Relaxed structures from a DFT study of the etch step CCl4(g) → CCl3 (near the surface, with no covalent bond to it) + Cl (on 1 Al), where the CCl3 is held as a cation (CCl4 breaking its C-Cl bond) on bare α-Al2O3(0001)

They can include metastable forms and reference structures, such as a clean host or a free molecule. Learned potentials proposed many of the starting structures, and made any amorphous part.

A slab (Al56CCl4O84), relaxed in r2SCAN+rVV10 with the first 35 atoms held:
145
Lattice="12.5758 0 0 -6.2879 10.891 0 0 0 25" pbc="T T F"
Al 0.001 0 6
Al 8.085 1.556 6
Al 3.594 3.112 6
Al -0.897 4.668 6
Al 7.187 6.224 6
Al 2.696 7.78 6
Al -1.796 9.335 6
O 11.002 0.59 6.137
O 1.299 1.069 6.137
O 3.871 1.453 6.137
O 6.511 2.146 6.137
O 9.383 2.625 6.137
O -0.621 3.009 6.137
O 2.019 3.702 6.137
O 4.892 4.181 6.137
O 7.464 4.565 6.137
O -2.472 5.258 6.137
O 0.401 5.737 6.137
O 2.972 6.121 6.137
O 5.612 6.814 6.137
O -4.091 7.293 6.137
O -1.519 7.677 6.137
O 1.121 8.369 6.137
O 3.994 8.848 6.137
O 6.565 9.233 6.137
O -3.37 9.925 6.137
O -0.498 10.404 6.137
O 2.074 10.789 6.137
Al 5.391 1.038 7.002
Al 0.899 2.594 7.002
Al 8.984 4.149 7.002
Al 4.492 5.705 7.002
Al 0.001 7.261 7.002
Al -4.491 8.817 7.002
Al 3.594 10.373 7.002
Al 2.696 0.519 7.283
Al 10.78 2.076 7.284
Al 6.29 3.631 7.283
Al 1.797 5.187 7.283
Al -2.695 6.741 7.284
Al 5.391 8.298 7.284
Al 0.899 9.854 7.283
O 4.278 0.062 8.282
O 6.793 0.561 8.282
O 9.595 0.929 8.277
O -0.213 1.617 8.282
O 2.302 2.117 8.283
O 5.102 2.489 8.281
O 7.868 3.174 8.278
O 10.387 3.672 8.279
O 0.611 4.046 8.282
O 3.377 4.73 8.282
O 5.889 5.23 8.277
O 8.696 5.602 8.279
O -1.11 6.289 8.278
O 1.403 6.785 8.281
O 4.203 7.158 8.282
O 6.972 7.841 8.282
O -3.089 8.341 8.282
O -0.287 8.715 8.283
O 2.481 9.396 8.282
O 4.996 9.895 8.283
O -4.778 10.27 8.283
Al 8.09 1.559 9.172
Al 3.595 3.113 9.177
Al -0.901 4.672 9.174
Al 7.186 6.219 9.174
Al 2.694 7.779 9.177
Al -1.796 9.335 9.178
Al -6.287 10.89 9.177
Al 5.393 1.038 9.577
Al 0.898 2.595 9.577
Al 8.983 4.15 9.601
Al 4.492 5.707 9.582
Al 0 7.261 9.582
Al -4.49 8.813 9.582
Al 3.593 10.372 9.58
O 8.376 0.099 10.481
O 11.174 0.475 10.482
O 1.114 0.981 10.484
O 3.888 1.658 10.482
O 6.681 2.03 10.48
O 9.198 2.516 10.456
O -0.606 3.213 10.479
O 2.189 3.586 10.482
O 4.707 4.09 10.479
O 7.463 4.78 10.462
O -2.287 5.151 10.462
O 0.217 5.647 10.479
O 2.983 6.329 10.479
O 5.782 6.701 10.48
O 8.301 7.199 10.48
O -1.506 7.883 10.482
O 1.293 8.256 10.48
O 3.809 8.758 10.483
O 6.579 9.439 10.48
O -3.199 9.81 10.48
O -0.682 10.316 10.483
Al 2.697 0.517 11.477
Al 10.768 2.085 11.47
Al 6.304 3.637 11.476
Al 1.793 5.19 11.477
Al -2.698 6.728 11.476
Al 5.394 8.294 11.477
Al 0.901 9.855 11.478
Al -0.001 0.002 11.76
Al 8.091 1.57 11.75
Al 3.6 3.117 11.759
Al -0.914 4.667 11.755
Al 7.196 6.213 11.756
Al 2.695 7.779 11.76
Al -1.798 9.329 11.76
O 6.971 0.454 12.625
O 9.605 1.142 12.621
O -0.402 1.527 12.628
O 2.479 2.004 12.62
O 5.121 2.702 12.622
O 7.702 3.093 12.604
O -2.04 3.562 12.602
O 0.614 4.257 12.619
O 3.193 4.638 12.622
O 6.071 5.116 12.629
O 8.71 5.79 12.616
O -1.302 6.189 12.63
O 1.575 6.672 12.624
O 4.215 7.364 12.624
O 6.79 7.74 12.622
O -2.917 8.22 12.625
O -0.276 8.92 12.625
O 2.293 9.302 12.626
O 5.171 9.781 12.625
O -4.768 10.475 12.623
O -2.197 10.856 12.621
Al 5.389 1.039 12.706
Al 0.902 2.598 12.705
Al 4.494 5.705 12.75
Al -0.002 7.259 12.745
Al -4.491 8.815 12.742
Al 3.594 10.371 12.726
Al 8.984 4.148 12.974
Cl 8.973 4.337 15.405
Cl 8.029 1.564 15.592
Cl 10.853 2.093 15.569
C 9.296 2.642 16.12
Cl 9.264 2.865 17.868

A slab (Al56CCl4O84), relaxed in r2SCAN+rVV10 with the first 35 atoms held:
145
Lattice="12.5758 0 0 -6.2879 10.891 0 0 0 25" pbc="T T F"
Al 0.001 0 6
Al 8.085 1.556 6
Al 3.594 3.112 6
Al -0.897 4.668 6
Al 7.187 6.224 6
Al 2.696 7.78 6
Al -1.796 9.335 6
O 11.002 0.59 6.137
O 1.299 1.069 6.137
O 3.871 1.453 6.137
O 6.511 2.146 6.137
O 9.383 2.625 6.137
O -0.621 3.009 6.137
O 2.019 3.702 6.137
O 4.892 4.181 6.137
O 7.464 4.565 6.137
O -2.472 5.258 6.137
O 0.401 5.737 6.137
O 2.972 6.121 6.137
O 5.612 6.814 6.137
O -4.091 7.293 6.137
O -1.519 7.677 6.137
O 1.121 8.369 6.137
O 3.994 8.848 6.137
O 6.565 9.233 6.137
O -3.37 9.925 6.137
O -0.498 10.404 6.137
O 2.074 10.789 6.137
Al 5.391 1.038 7.002
Al 0.899 2.594 7.002
Al 8.984 4.149 7.002
Al 4.492 5.705 7.002
Al 0.001 7.261 7.002
Al -4.491 8.817 7.002
Al 3.594 10.373 7.002
Al 2.695 0.52 7.284
Al 10.781 2.075 7.284
Al 6.289 3.631 7.284
Al 1.796 5.185 7.284
Al -2.694 6.742 7.284
Al 5.391 8.299 7.283
Al 0.899 9.854 7.283
O 4.277 0.061 8.283
O 6.791 0.561 8.282
O 9.593 0.934 8.281
O -0.215 1.618 8.279
O 2.302 2.116 8.279
O 5.101 2.491 8.283
O 7.868 3.174 8.282
O 10.381 3.674 8.278
O 0.612 4.047 8.279
O 3.382 4.733 8.278
O 5.894 5.229 8.281
O 8.695 5.602 8.282
O -1.112 6.285 8.283
O 1.404 6.785 8.283
O 4.205 7.158 8.282
O 6.971 7.839 8.283
O -3.088 8.339 8.283
O -0.287 8.713 8.282
O 2.48 9.398 8.281
O 4.997 9.896 8.281
O -4.778 10.264 8.278
Al 0.005 0.003 9.172
Al 8.085 1.557 9.177
Al 3.589 3.115 9.175
Al -0.898 4.663 9.176
Al 7.187 6.223 9.178
Al 2.696 7.781 9.178
Al -1.795 9.334 9.177
Al 5.388 1.039 9.581
Al 0.899 2.594 9.601
Al 8.985 4.15 9.581
Al 4.492 5.705 9.576
Al 0.002 7.257 9.582
Al -4.49 8.817 9.579
Al 3.596 10.375 9.58
O 8.375 0.105 10.479
O 11.175 0.477 10.474
O 1.116 0.962 10.461
O 3.883 1.659 10.483
O 6.681 2.032 10.481
O 9.198 2.534 10.48
O -0.622 3.225 10.461
O 2.205 3.594 10.463
O 4.71 4.094 10.483
O 7.477 4.772 10.479
O -2.302 5.144 10.482
O 0.218 5.642 10.482
O 2.989 6.326 10.484
O 5.78 6.697 10.484
O 8.3 7.202 10.482
O -1.505 7.882 10.48
O 1.293 8.255 10.48
O 3.808 8.759 10.478
O 6.581 9.436 10.482
O -3.2 9.81 10.483
O -0.684 10.313 10.481
Al 2.685 0.53 11.475
Al 10.792 2.08 11.469
Al 6.287 3.63 11.477
Al 1.792 5.171 11.479
Al -2.689 6.737 11.478
Al 5.391 8.305 11.476
Al 0.899 9.854 11.476
Al 0.005 0.015 11.751
Al 8.091 1.557 11.758
Al 3.579 3.111 11.756
Al -0.886 4.654 11.759
Al 7.191 6.223 11.76
Al 2.692 7.778 11.759
Al -1.797 9.336 11.758
O 6.967 0.449 12.621
O 9.611 1.143 12.622
O -0.39 1.541 12.597
O 2.456 2.011 12.618
O 5.105 2.7 12.624
O 7.685 3.08 12.623
O -2.013 3.557 12.631
O 0.63 4.228 12.619
O 3.194 4.638 12.621
O 6.072 5.114 12.623
O 8.709 5.809 12.625
O -1.294 6.184 12.623
O 1.575 6.666 12.624
O 4.215 7.373 12.621
O 6.785 7.747 12.621
O -2.914 8.227 12.625
O -0.277 8.92 12.624
O 2.295 9.304 12.622
O 5.175 9.792 12.62
O -4.769 10.483 12.629
O -2.198 10.861 12.624
Al 5.391 1.041 12.734
Al 8.986 4.149 12.742
Al 4.495 5.711 12.685
Al 0.001 7.259 12.745
Al -4.493 8.819 12.72
Al 3.596 10.373 12.738
Al 0.897 2.587 12.978
Cl 0.627 2.231 15.396
Cl 3.113 0.721 15.586
Cl 3.182 3.599 15.728
C 2.31 2.156 16.17
Cl 2.035 2.075 17.909
